Relaxed structures from a DFT study of W on S's site in free-standing monolayer WS2 (2H) under 4% biaxial tension

They can include metastable forms and reference structures, such as a clean host or a free molecule. Learned potentials proposed many of the starting structures, and made any amorphous part.

A slab (S71W37, charge -2, net moment 2 μB), relaxed in HSE06:
108
Lattice="19.7116 0 0 -9.8558 17.0708 0 0 0 19" pbc="T T F"
S 1.663 4.989 7.875
S 8.009 15.98 7.875
S 3.358 1.875 8.036
S 4.966 4.758 8.029
S 6.595 7.592 8.026
S -0.016 7.653 8.033
S 3.303 7.693 7.991
S 4.906 10.444 8.013
S 8.22 10.408 8.026
S 1.613 10.475 8.029
S 6.487 13.208 7.991
S 9.861 13.235 8.029
S 3.233 13.281 8.029
S -8.159 16.069 8.036
S 4.862 16.102 8.033
S 6.587 1.904 8.079
S 9.873 1.897 8.083
S 13.168 1.893 8.079
S 16.485 1.877 8.084
S -1.597 4.7 8.084
S 8.249 4.734 8.061
S 11.539 4.726 8.081
S 14.835 4.712 8.096
S -3.269 7.564 8.079
S 9.89 7.567 8.057
S 13.175 7.559 8.081
S -4.92 10.416 8.083
S 11.523 10.404 8.061
S -1.663 10.453 8.066
S -6.569 13.258 8.08
S -3.302 13.284 8.086
S -0.034 13.296 8.064
S -4.92 16.117 8.096
S -1.657 16.133 8.086
S 1.614 16.129 8.066
S 0.089 1.845 8.159
W 1.816 3.154 9.413
W 9.675 16.766 9.413
W 6.594 5.706 9.549
W 0.053 5.756 9.531
W 3.314 5.813 9.489
W 1.649 8.59 9.538
W 4.939 8.569 9.53
W 3.264 11.393 9.545
W 6.547 11.353 9.53
W 9.853 11.351 9.549
W 8.121 14.138 9.489
W 4.883 14.192 9.538
W 6.539 16.992 9.531
W 6.568 0.01 9.606
W 9.849 0.001 9.597
W -1.559 2.796 9.623
W 11.526 2.835 9.598
W 14.828 2.806 9.597
W 4.937 2.868 9.566
W 8.228 2.851 9.591
W -3.23 5.67 9.597
W 9.884 5.681 9.581
W 13.181 5.667 9.6
W -4.906 8.516 9.598
W 8.228 8.526 9.55
W 11.52 8.514 9.581
W -1.642 8.558 9.579
W -3.29 11.385 9.597
W -0.015 11.4 9.573
W 13.143 11.363 9.591
W -4.938 14.222 9.606
W -1.659 14.234 9.598
W 1.618 14.229 9.573
W 11.483 14.205 9.566
W -6.549 17.058 9.611
W 3.266 17.059 9.579
W 0.67 1.51 10.818
S 4.924 4.803 11.039
S 1.713 4.889 11.031
S 3.303 7.654 11.046
S 6.521 13.227 11.046
S 9.8 13.25 11.039
S 8.121 15.987 11.031
S 16.51 1.817 11.096
S 3.228 1.937 11.099
S 6.565 1.926 11.104
S 9.868 1.9 11.11
S 13.17 1.874 11.109
S -1.532 4.708 11.096
S 11.525 4.732 11.108
S 14.84 4.709 11.109
S 8.222 4.758 11.088
S -3.252 7.572 11.109
S 0.024 7.627 11.066
S 6.576 7.601 11.057
S 9.865 7.581 11.086
S 13.162 7.568 11.108
S -4.925 10.419 11.11
S -1.641 10.444 11.102
S 4.916 10.439 11.057
S 8.203 10.42 11.057
S 11.489 10.415 11.088
S 1.638 10.455 11.074
S -6.598 13.266 11.104
S -3.296 13.277 11.118
S -0.011 13.283 11.1
S 3.263 13.269 11.074
S -4.921 16.118 11.125
S -1.648 16.131 11.117
S 1.632 16.114 11.102
S 4.905 16.08 11.066
S -8.277 16.151 11.099

A slab (S71W37, charge +2), relaxed in rev-vdW-DF2:
108
Lattice="19.801 0 0 -9.9005 17.1482 0 0 0 19" pbc="T T F"
S 0.001 1.906 7.892
S 3.347 1.865 7.983
S 6.621 1.904 8.013
S 9.901 1.905 8.017
S 13.182 1.904 8.013
S 16.455 1.865 7.983
S -1.637 4.824 7.983
S 1.639 4.825 7.983
S 4.954 4.766 8.007
S 8.255 4.765 8.012
S 11.547 4.765 8.012
S 14.848 4.766 8.007
S -3.308 7.64 8.013
S 3.309 7.64 8.013
S 6.604 7.624 8.011
S 9.901 7.622 8.011
S 13.198 7.624 8.011
S 0.001 7.673 8.01
S -4.949 10.48 8.017
S -1.651 10.492 8.019
S 1.652 10.492 8.019
S 4.95 10.48 8.017
S 8.25 10.476 8.011
S 11.552 10.476 8.011
S -6.588 13.321 8.013
S -3.29 13.331 8.02
S 0 13.338 8.023
S 3.291 13.33 8.019
S 6.589 13.321 8.013
S 9.901 13.334 8.007
S -8.191 16.176 7.983
S -4.905 16.17 8.01
S -1.638 16.191 8.02
S 1.639 16.191 8.02
S 4.906 16.17 8.01
S 8.192 16.176 7.983
W 1.656 2.862 9.479
W 4.961 2.853 9.533
W 14.842 2.853 9.533
W 18.147 2.861 9.48
W -3.3 5.727 9.533
W 3.301 5.727 9.533
W 6.603 5.717 9.544
W 9.901 5.719 9.547
W 13.199 5.718 9.543
W 0.001 5.762 9.522
W 8.253 8.573 9.547
W 11.549 8.573 9.547
W 9.901 11.43 9.543
W -8.24 14.284 9.533
W 8.242 14.284 9.533
W -6.561 17.126 9.522
W 6.562 17.126 9.522
W 9.901 17.142 9.479
W 6.617 -0.001 9.552
W 9.901 0.002 9.557
W 13.185 -0.001 9.552
W 8.257 2.863 9.551
W 11.545 2.863 9.551
W -1.656 8.589 9.552
W 1.657 8.589 9.552
W 4.957 8.577 9.551
W 14.845 8.577 9.551
W -3.301 11.432 9.557
W 0 11.436 9.559
W 3.302 11.432 9.557
W 6.602 11.425 9.55
W 13.201 11.425 9.551
W -4.94 14.277 9.552
W -1.646 14.289 9.559
W 1.648 14.289 9.559
W 4.941 14.277 9.552
S 3.296 1.888 11.05
S 16.506 1.888 11.049
S -1.632 4.769 11.049
S 1.633 4.769 11.049
S -8.237 16.208 11.05
S 8.238 16.208 11.049
W 0.002 1.905 11.108
S 6.605 1.91 11.081
S 9.901 1.911 11.09
S 13.197 1.91 11.08
S 4.951 4.764 11.07
S 8.251 4.769 11.083
S 11.551 4.769 11.083
S 14.852 4.764 11.07
S -3.305 7.623 11.08
S 0 7.644 11.078
S 3.306 7.623 11.081
S 6.606 7.619 11.083
S 9.901 7.622 11.084
S 13.196 7.619 11.083
S -4.954 10.477 11.09
S -1.652 10.485 11.093
S 1.653 10.485 11.093
S 4.956 10.477 11.09
S 8.255 10.477 11.083
S 11.546 10.477 11.083
S -6.601 13.332 11.081
S -3.296 13.333 11.094
S 0.001 13.338 11.096
S 3.298 13.333 11.093
S 6.602 13.332 11.08
S 9.901 13.338 11.07
S -4.931 16.185 11.078
S -1.643 16.196 11.094
S 1.645 16.196 11.093
S 4.932 16.185 11.078

A slab (S71W37, charge +1, net moment 1 μB), relaxed in rev-vdW-DF2:
108
Lattice="19.801 0 0 -9.9005 17.1482 0 0 0 19" pbc="T T F"
S 0 1.905 7.935
S 3.35 1.868 7.946
S 16.452 1.869 7.946
S -1.643 4.824 7.946
S 1.643 4.824 7.946
S -8.193 16.171 7.946
S 8.195 16.171 7.946
S 6.62 1.901 7.979
S 9.901 1.902 7.985
S 13.181 1.901 7.978
S 4.958 4.767 7.971
S 8.255 4.763 7.977
S 11.546 4.763 7.976
S 14.843 4.768 7.971
S -3.307 7.64 7.978
S 3.307 7.64 7.979
S 6.603 7.625 7.977
S 9.901 7.621 7.976
S 13.199 7.625 7.976
S 0 7.654 7.988
S -4.947 10.481 7.985
S -1.649 10.487 7.991
S 1.65 10.487 7.991
S 4.948 10.481 7.985
S 8.248 10.475 7.976
S 11.553 10.476 7.976
S -6.587 13.322 7.979
S -3.293 13.333 7.992
S 0 13.337 7.996
S 3.294 13.334 7.991
S 6.588 13.322 7.978
S 9.901 13.328 7.971
S -4.921 16.179 7.989
S -1.643 16.191 7.992
S 1.644 16.191 7.991
S 4.923 16.179 7.988
W 6.613 0.001 9.524
W 9.901 0 9.526
W 13.189 0.001 9.523
W 1.708 2.891 9.458
W 4.969 2.857 9.502
W 8.256 2.861 9.517
W 11.546 2.861 9.517
W 14.832 2.857 9.501
W 18.093 2.891 9.459
W -3.309 5.732 9.502
W 0 5.741 9.502
W 3.309 5.732 9.502
W 6.606 5.719 9.508
W 9.901 5.718 9.511
W 13.195 5.719 9.508
W -1.657 8.584 9.523
W 1.657 8.584 9.523
W 4.956 8.577 9.517
W 8.252 8.573 9.511
W 11.549 8.573 9.511
W 14.846 8.577 9.517
W -3.3 11.432 9.526
W 0 11.434 9.53
W 3.301 11.432 9.526
W 6.6 11.426 9.517
W 9.901 11.425 9.508
W 13.201 11.426 9.517
W -8.24 14.274 9.502
W -4.944 14.279 9.523
W -1.648 14.289 9.53
W 1.649 14.289 9.53
W 4.946 14.279 9.523
W 8.241 14.274 9.502
W -6.578 17.135 9.502
W 6.579 17.136 9.502
W 9.901 17.081 9.458
W 0.002 1.905 11.048
S 3.31 1.902 11.031
S 16.491 1.903 11.031
S -1.653 4.773 11.031
S 1.653 4.773 11.031
S 4.958 4.768 11.036
S 8.252 4.769 11.047
S 11.549 4.769 11.047
S 14.843 4.768 11.036
S 6.606 7.62 11.047
S 9.901 7.621 11.046
S 13.195 7.62 11.047
S 8.254 10.475 11.047
S 11.547 10.475 11.047
S 9.901 13.329 11.036
S -8.243 16.188 11.031
S 8.244 16.188 11.031
S 6.607 1.911 11.051
S 9.901 1.911 11.056
S 13.195 1.911 11.051
S -3.308 7.624 11.051
S 0 7.631 11.051
S 3.309 7.624 11.051
S -4.955 10.476 11.056
S -1.652 10.481 11.063
S 1.653 10.481 11.063
S 4.955 10.477 11.056
S -6.602 13.329 11.051
S -3.299 13.334 11.063
S 0.001 13.337 11.065
S 3.3 13.334 11.063
S 6.603 13.329 11.051
S -4.941 16.19 11.051
S -1.646 16.196 11.063
S 1.648 16.196 11.063
S 4.942 16.191 11.05

A slab (S71W37), relaxed in rev-vdW-DF2:
108
Lattice="19.801 0 0 -9.9005 17.1482 0 0 0 19" pbc="T T F"
S 1.682 5.035 7.851
S 8.032 16.033 7.851
S 3.406 1.9 8.006
S 5.013 4.8 8.008
S 6.634 7.631 8.017
S -0.02 7.692 8.025
S 3.327 7.739 7.976
S 8.259 10.446 8.017
S 1.616 10.527 8.019
S 4.928 10.493 8
S 3.243 13.345 8.02
S 6.513 13.257 7.976
S 9.901 13.266 8.008
S -8.192 16.107 8.005
S 4.88 16.179 8.026
S 6.618 1.934 8.071
S 9.917 1.912 8.077
S 13.224 1.904 8.074
S 16.557 1.895 8.084
S -1.612 4.722 8.083
S 11.597 4.748 8.077
S 14.902 4.734 8.095
S 8.299 4.759 8.054
S -3.287 7.603 8.074
S 9.942 7.598 8.051
S 13.238 7.59 8.077
S 11.579 10.441 8.054
S -4.947 10.463 8.076
S -1.678 10.505 8.059
S -6.615 13.308 8.071
S -3.332 13.351 8.077
S -0.044 13.364 8.054
S -4.957 16.2 8.074
S -1.678 16.218 8.078
S 1.615 16.208 8.059
S 0.11 1.843 8.318
W 1.888 3.213 9.384
W 9.714 16.765 9.384
W 0.055 5.785 9.54
W 3.358 5.852 9.492
W 1.658 8.63 9.545
W 4.968 8.613 9.538
W 6.577 11.399 9.538
W 8.163 14.173 9.492
W 4.907 14.257 9.545
W 6.57 17.067 9.54
W 6.578 0.024 9.612
W 9.885 0.01 9.608
W 11.577 2.849 9.613
W 14.891 2.817 9.613
W 4.967 2.916 9.576
W 8.271 2.871 9.605
W -3.244 5.703 9.613
W 6.638 5.74 9.56
W 9.936 5.707 9.596
W 13.242 5.693 9.617
W 11.576 8.549 9.596
W -4.928 8.557 9.613
W -1.652 8.601 9.591
W 8.272 8.562 9.561
W -3.315 11.442 9.607
W 3.278 11.446 9.551
W 9.9 11.388 9.56
W 13.2 11.409 9.605
W -0.022 11.458 9.581
W 11.509 14.247 9.575
W -4.982 14.298 9.612
W -1.68 14.308 9.605
W 1.617 14.298 9.582
W -6.591 17.143 9.608
W 3.277 17.138 9.591
W -1.607 2.834 9.665
W 0.703 1.501 10.688
S 1.742 4.919 11.045
S 8.163 16.038 11.045
S 16.568 1.818 11.14
S 6.59 1.948 11.13
S 9.912 1.911 11.143
S 13.225 1.88 11.143
S 3.228 1.952 11.122
S 14.906 4.732 11.144
S -1.54 4.751 11.14
S 4.963 4.846 11.072
S 8.268 4.783 11.122
S 11.58 4.754 11.143
S -3.265 7.614 11.143
S 6.612 7.643 11.086
S 9.914 7.615 11.119
S 13.224 7.602 11.143
S 0.026 7.666 11.093
S 3.326 7.697 11.072
S -4.949 10.468 11.143
S -1.653 10.5 11.13
S 1.643 10.506 11.098
S 4.936 10.488 11.083
S 8.238 10.46 11.086
S 11.543 10.455 11.122
S -6.641 13.326 11.13
S -3.327 13.349 11.141
S 3.274 13.332 11.098
S 6.549 13.279 11.072
S 9.836 13.286 11.072
S -0.022 13.351 11.126
S -8.326 16.235 11.122
S -4.967 16.206 11.149
S -1.673 16.214 11.142
S 1.632 16.189 11.13
S 4.926 16.152 11.093

A slab (S71W37, charge -1, net moment 1 μB), relaxed in rev-vdW-DF2:
108
Lattice="19.801 0 0 -9.9005 17.1482 0 0 0 19" pbc="T T F"
S 1.68 5.046 7.852
S 8.022 16.028 7.852
S 3.399 1.897 8.007
S 5.002 4.79 8.021
S 6.629 7.63 8.024
S -0.02 7.697 8.033
S 3.323 7.746 7.982
S 8.257 10.45 8.024
S 1.616 10.529 8.026
S 4.925 10.494 8.009
S 3.241 13.343 8.026
S 6.504 13.256 7.982
S 9.903 13.279 8.021
S -8.193 16.114 8.006
S 4.875 16.175 8.033
S 6.621 1.924 8.077
S 9.917 1.909 8.085
S 13.224 1.902 8.081
S 16.559 1.89 8.096
S -1.608 4.721 8.096
S 11.595 4.747 8.084
S 14.903 4.733 8.102
S 8.294 4.758 8.061
S -3.285 7.603 8.08
S 9.939 7.599 8.059
S 13.237 7.591 8.084
S 11.577 10.444 8.061
S -4.945 10.463 8.084
S -1.675 10.504 8.066
S -6.606 13.309 8.076
S -3.323 13.345 8.083
S -0.041 13.361 8.062
S -4.939 16.189 8.077
S -1.668 16.211 8.083
S 1.616 16.205 8.066
S 0.109 1.843 8.308
W 1.883 3.22 9.384
W 9.705 16.766 9.384
W 0.06 5.79 9.545
W 3.344 5.859 9.495
W 4.965 8.613 9.544
W 6.574 11.4 9.544
W 8.149 14.18 9.495
W 6.566 17.06 9.545
W 6.59 0.015 9.616
W 9.888 0.005 9.614
W 11.577 2.847 9.619
W 14.887 2.816 9.619
W 4.964 2.893 9.58
W 8.268 2.867 9.61
W -3.245 5.706 9.619
W 6.632 5.737 9.564
W 9.933 5.707 9.601
W 13.242 5.692 9.622
W -4.928 8.557 9.618
W -1.652 8.603 9.597
W 1.657 8.635 9.552
W 8.268 8.564 9.567
W 11.575 8.551 9.601
W -3.31 11.44 9.613
W 3.275 11.447 9.559
W 9.898 11.393 9.564
W 13.201 11.412 9.61
W -0.02 11.457 9.589
W -4.968 14.291 9.615
W -1.673 14.304 9.611
W 1.619 14.296 9.589
W 4.901 14.253 9.552
W 11.527 14.26 9.58
W -6.579 17.135 9.597
W 3.274 17.136 9.597
W -1.6 2.829 9.679
W 0.679 1.514 10.692
S 16.567 1.814 11.142
S 3.222 1.945 11.107
S 6.592 1.937 11.134
S 9.911 1.909 11.146
S 13.224 1.88 11.148
S 14.907 4.731 11.147
S -1.538 4.752 11.142
S 4.952 4.835 11.067
S 8.263 4.782 11.124
S 11.578 4.754 11.146
S 1.739 4.922 11.052
S -3.266 7.614 11.148
S 6.608 7.64 11.09
S 9.911 7.616 11.122
S 13.223 7.602 11.146
S 0.027 7.669 11.098
S 3.322 7.699 11.078
S -4.948 10.468 11.146
S -1.651 10.499 11.136
S 1.642 10.508 11.106
S 4.935 10.489 11.089
S 8.238 10.464 11.09
S 11.541 10.459 11.124
S -6.632 13.328 11.133
S -3.319 13.345 11.147
S -0.019 13.349 11.132
S 3.272 13.33 11.106
S 6.545 13.28 11.078
S 9.839 13.299 11.067
S 8.158 16.04 11.052
S 4.923 16.149 11.098
S -8.324 16.241 11.107
S -4.959 16.2 11.145
S -1.666 16.209 11.148
S 1.633 16.187 11.136

A slab (S71W37, charge -2), relaxed in rev-vdW-DF2:
108
Lattice="19.801 0 0 -9.9005 17.1482 0 0 0 19" pbc="T T F"
S 1.679 5.058 7.848
S 8.012 16.024 7.85
S 3.393 1.892 8.003
S 4.996 4.784 8.029
S 6.626 7.63 8.029
S -0.019 7.705 8.038
S 3.321 7.752 7.987
S 1.615 10.532 8.031
S 4.924 10.495 8.015
S 8.256 10.452 8.029
S 3.238 13.342 8.031
S 6.499 13.254 7.987
S 9.905 13.286 8.029
S -8.192 16.119 8.003
S 4.87 16.171 8.039
S 6.624 1.918 8.079
S 9.917 1.908 8.091
S 13.223 1.9 8.087
S 16.561 1.884 8.111
S -1.602 4.722 8.11
S 11.594 4.747 8.091
S 14.905 4.732 8.111
S 8.291 4.758 8.067
S -3.284 7.605 8.087
S 9.937 7.6 8.064
S 13.237 7.592 8.091
S 11.576 10.446 8.067
S -4.944 10.463 8.091
S -1.674 10.506 8.072
S -6.599 13.31 8.079
S -3.317 13.342 8.086
S -0.038 13.36 8.067
S -4.926 16.181 8.08
S -1.662 16.208 8.086
S 1.616 16.204 8.072
S 0.109 1.843 8.304
W 1.883 3.233 9.379
W 9.697 16.76 9.38
W 0.066 5.801 9.548
W 3.335 5.865 9.495
W 4.963 8.615 9.548
W 6.572 11.401 9.548
W 8.14 14.185 9.496
W 6.562 17.05 9.549
W 6.597 0.01 9.617
W 9.889 0.002 9.617
W 11.576 2.847 9.623
W 14.884 2.813 9.625
W 4.961 2.876 9.579
W 8.265 2.866 9.613
W -3.245 5.71 9.625
W 6.628 5.736 9.566
W 9.931 5.708 9.605
W 13.243 5.692 9.626
W -4.928 8.558 9.623
W -1.653 8.606 9.602
W 1.659 8.642 9.555
W 8.266 8.565 9.57
W 11.573 8.551 9.605
W -3.308 11.441 9.617
W 3.274 11.448 9.563
W 9.897 11.397 9.566
W 13.201 11.415 9.613
W -0.019 11.458 9.593
W 4.897 14.25 9.556
W -4.961 14.287 9.617
W -1.67 14.302 9.615
W 1.619 14.294 9.593
W 11.541 14.27 9.579
W -6.574 17.131 9.586
W 3.272 17.135 9.602
W -1.59 2.824 9.693
W 0.661 1.527 10.679
S 16.566 1.807 11.143
S 3.212 1.935 11.094
S 6.591 1.932 11.134
S 9.909 1.908 11.147
S 14.91 4.729 11.15
S -1.533 4.757 11.142
S 4.945 4.826 11.06
S 8.258 4.782 11.124
S 11.577 4.754 11.148
S 1.736 4.927 11.054
S 6.605 7.638 11.091
S 9.908 7.616 11.123
S 13.222 7.603 11.148
S 0.029 7.676 11.1
S 3.321 7.702 11.079
S -4.948 10.47 11.147
S -1.65 10.5 11.139
S 1.642 10.51 11.11
S 4.934 10.489 11.091
S 8.238 10.466 11.091
S 11.539 10.463 11.124
S -6.627 13.331 11.134
S -3.316 13.343 11.15
S -0.018 13.348 11.135
S 3.27 13.329 11.11
S 6.542 13.28 11.08
S 9.844 13.309 11.061
S 8.154 16.04 11.055
S 4.919 16.144 11.101
S -4.955 16.198 11.137
S -1.663 16.206 11.15
S 1.632 16.186 11.14
S -8.32 16.254 11.095
S 13.221 1.878 11.152
S -3.266 7.618 11.152
